Relaxed structures: Fm-3m ThSe(100) on P21/c Pb2O3(10-1)

6 cells of ThSe(100) on 2 of Pb2O3(10-1), with [001] along [010]; the film is strained by −4.5% and −4.5% in the plane and +1.9% along its normal. The learned potential PET-MAD placed the film on the substrate, for up to three pairs of terminations. DFT then relaxed up to 6 Å on each side of the interface, with the rest of the substrate held and the rest of the film rigid, and the same atoms of each slab alone.

The interface (84 O, 56 Pb, 24 Se and 24 Th atoms), relaxed in r2SCAN+rVV10:
188
Lattice="5.6587 0 0 0 16.9805 0 0 0 50.4" pbc="T T F"
O 2.231 5.737 7.689
O 2.231 14.227 7.689
O 4.984 4.028 7.914
O 4.984 12.518 7.914
O 2.038 2.291 8.238
O 2.038 10.781 8.238
Pb 4.127 1.865 8.634
Pb 4.127 10.355 8.634
Pb 4.07 5.79 8.706
Pb 4.07 14.28 8.706
Pb 1.277 4.136 8.809
Pb 1.31 7.993 8.786
Pb 1.277 12.626 8.809
Pb 1.31 16.484 8.786
O 3.527 7.78 9.31
O 3.527 16.27 9.31
O 0.301 6.036 9.703
O 0.301 14.527 9.703
O 3.042 4.652 10.205
O 3.042 13.142 10.205
O 0.344 3.166 10.598
O 0.344 11.657 10.598
O 3.415 1.76 10.955
O 3.415 10.251 10.955
O 0.763 0.101 11.076
O 0.763 8.591 11.076
Pb 4.247 8.078 11.659
Pb 4.247 16.568 11.659
Pb 4.229 3.64 11.765
Pb 4.229 12.13 11.765
Pb 1.449 1.859 12.026
Pb 1.449 10.35 12.026
Pb 1.471 5.864 12.111
Pb 1.471 14.355 12.111
O 4.933 5.425 12.616
O 4.933 13.915 12.616
O 2.313 3.706 12.803
O 2.313 12.196 12.803
O 5.278 2.354 13.221
O 5.278 10.844 13.221
O 2.448 0.835 13.771
O 2.448 9.325 13.771
O 5.142 7.973 14.19
O 5.142 16.463 14.19
O 2.111 6.283 14.437
O 2.111 14.773 14.437
Pb 4.269 1.357 14.92
Pb 4.3 5.807 14.893
Pb 4.269 9.847 14.92
Pb 4.3 14.297 14.893
Pb 1.359 3.631 15.306
Pb 1.39 8.081 15.279
Pb 1.359 12.121 15.306
Pb 1.39 16.571 15.279
O 3.547 3.155 15.762
O 3.547 11.646 15.762
O 0.516 1.465 16.009
O 0.516 9.955 16.009
O 3.211 0.113 16.427
O 3.211 8.603 16.427
O 0.381 7.084 16.977
O 0.381 15.574 16.977
O 3.346 5.732 17.396
O 3.346 14.222 17.396
O 0.718 4.042 17.643
O 0.718 12.532 17.643
Pb 4.188 3.566 18.099
Pb 4.219 7.606 18.126
Pb 4.188 12.056 18.099
Pb 4.219 16.096 18.126
Pb 1.47 1.39 18.512
Pb 1.439 5.84 18.485
Pb 1.47 9.88 18.512
Pb 1.439 14.33 18.485
O 4.94 0.914 18.968
O 4.94 9.405 18.968
O 2.313 7.714 19.215
O 2.313 16.204 19.215
O 5.278 6.362 19.634
O 5.278 14.852 19.634
O 2.448 4.843 20.183
O 2.448 13.333 20.183
O 5.142 3.491 20.602
O 5.142 11.981 20.602
O 2.111 1.801 20.849
O 2.111 10.291 20.849
Pb 4.3 1.325 21.305
Pb 4.269 5.365 21.332
Pb 4.3 9.815 21.305
Pb 4.269 13.855 21.332
Pb 1.39 3.599 21.691
Pb 1.359 7.639 21.718
Pb 1.39 12.089 21.691
Pb 1.359 16.129 21.718
O 3.547 7.163 22.174
O 3.547 15.654 22.174
O 0.516 5.473 22.422
O 0.516 13.963 22.422
O 3.211 4.121 22.84
O 3.211 12.611 22.84
O 0.381 2.602 23.39
O 0.381 11.092 23.39
O 3.346 1.25 23.808
O 3.346 9.74 23.808
O 0.709 7.909 24.078
O 0.731 16.368 24.132
Pb 4.13 7.638 24.425
Pb 4.254 3.179 24.512
Pb 4.166 16.095 24.543
Pb 4.264 11.704 24.583
Pb 1.422 5.61 24.723
Pb 1.435 14.096 24.742
Pb 1.445 1.299 24.907
Pb 1.445 9.801 24.893
O 4.988 5.018 25.506
O 5.019 13.576 25.539
O 2.442 3.156 25.806
O 5.337 1.958 25.969
O 5.32 10.283 25.979
O 2.465 11.515 25.982
O 2.244 8.596 26.607
O 2.179 0.459 26.862
O 5.005 16.221 27.026
O 1.968 5.619 27.233
O 2.114 14.253 27.26
O 4.937 7.435 27.399
Pb 1.198 3.426 27.633
Pb 4.186 5.343 27.587
Pb 4.048 9.537 27.641
Pb 4.337 14.162 27.67
Pb 4.12 1.151 27.766
Pb 1.448 12.148 27.873
Pb 1.312 7.473 28.21
Pb 1.285 16.083 28.336
O 3.242 12.205 29.323
O 2.436 3.373 29.702
O 3.653 16.391 29.712
O 2.735 9.52 30.308
O 5.582 9.743 30.251
O 0.234 1.38 30.355
Th 4.043 11.178 30.915
Th 1.515 2.789 31.378
Th 4.597 16.924 31.379
Th 1.26 8.657 31.461
Se 1.411 5.685 32.487
Se 4.377 14.016 32.529
Se 1.392 11.282 32.749
Se 1.778 0.079 32.788
Se 4.327 2.715 32.76
Se 4.148 8.607 32.905
Th 1.559 14.149 33.238
Th 4.236 5.652 33.264
Th 1.444 5.631 35.617
Th 4.349 14.133 35.605
Th 4.294 2.877 35.684
Th 4.287 8.393 35.745
Th 1.5 11.367 35.674
Th 1.492 16.881 35.696
Se 4.319 0.004 36.193
Se 1.463 2.777 36.179
Se 4.276 5.627 36.218
Se 1.46 8.49 36.174
Se 4.327 11.281 36.186
Se 1.516 14.125 36.202
Se 4.306 2.809 38.707
Se 1.477 5.639 38.707
Se 4.306 8.469 38.707
Se 1.477 11.299 38.707
Se 4.306 14.13 38.707
Se 1.477 16.959 38.707
Th 1.477 2.81 39.334
Th 4.306 5.64 39.334
Th 1.477 8.47 39.334
Th 4.306 11.3 39.334
Th 1.477 14.13 39.334
Th 4.306 16.96 39.334
Th 4.3 2.802 41.706
Th 1.471 5.632 41.706
Th 4.3 8.463 41.706
Th 1.471 11.293 41.706
Th 4.3 14.123 41.706
Th 1.471 16.953 41.706
Se 1.469 2.803 42.538
Se 4.298 5.633 42.538
Se 1.469 8.463 42.538
Se 4.298 11.293 42.538
Se 1.469 14.123 42.538
Se 4.298 16.953 42.538

The strained slab of Fm-3m ThSe(100) alone (24 Se and 24 Th atoms), relaxed in r2SCAN+rVV10:
48
Lattice="5.6587 0 0 0 16.9805 0 0 0 24" pbc="T T F"
Se 4.295 2.822 6.929
Se 1.466 5.652 6.929
Se 4.295 8.482 6.929
Se 1.466 11.312 6.929
Se 4.295 14.142 6.929
Se 1.466 16.972 6.929
Th 1.466 2.822 7.761
Th 4.295 5.652 7.761
Th 1.466 8.482 7.761
Th 4.295 11.312 7.761
Th 1.466 14.142 7.761
Th 4.295 16.972 7.761
Th 4.295 2.821 10.199
Th 1.466 5.651 10.199
Th 4.295 8.481 10.199
Th 1.466 11.311 10.199
Th 4.295 14.141 10.199
Th 1.466 16.971 10.199
Se 1.466 2.821 10.827
Se 4.296 5.651 10.827
Se 1.466 8.481 10.827
Se 4.296 11.311 10.827
Se 1.466 14.141 10.827
Se 4.296 16.971 10.827
Se 4.296 2.821 13.271
Se 1.466 5.651 13.271
Se 4.296 8.481 13.271
Se 1.466 11.311 13.271
Se 4.296 14.141 13.271
Se 1.466 16.971 13.271
Th 1.466 2.821 13.898
Th 4.296 5.651 13.898
Th 1.466 8.482 13.898
Th 4.296 11.312 13.898
Th 1.466 14.142 13.898
Th 4.296 16.972 13.898
Th 4.289 2.814 16.27
Th 1.46 5.644 16.27
Th 4.289 8.474 16.27
Th 1.46 11.304 16.27
Th 4.289 14.134 16.27
Th 1.46 16.964 16.27
Se 1.458 2.814 17.102
Se 4.288 5.644 17.102
Se 1.458 8.475 17.102
Se 4.288 11.305 17.102
Se 1.458 14.135 17.102
Se 4.288 16.965 17.102
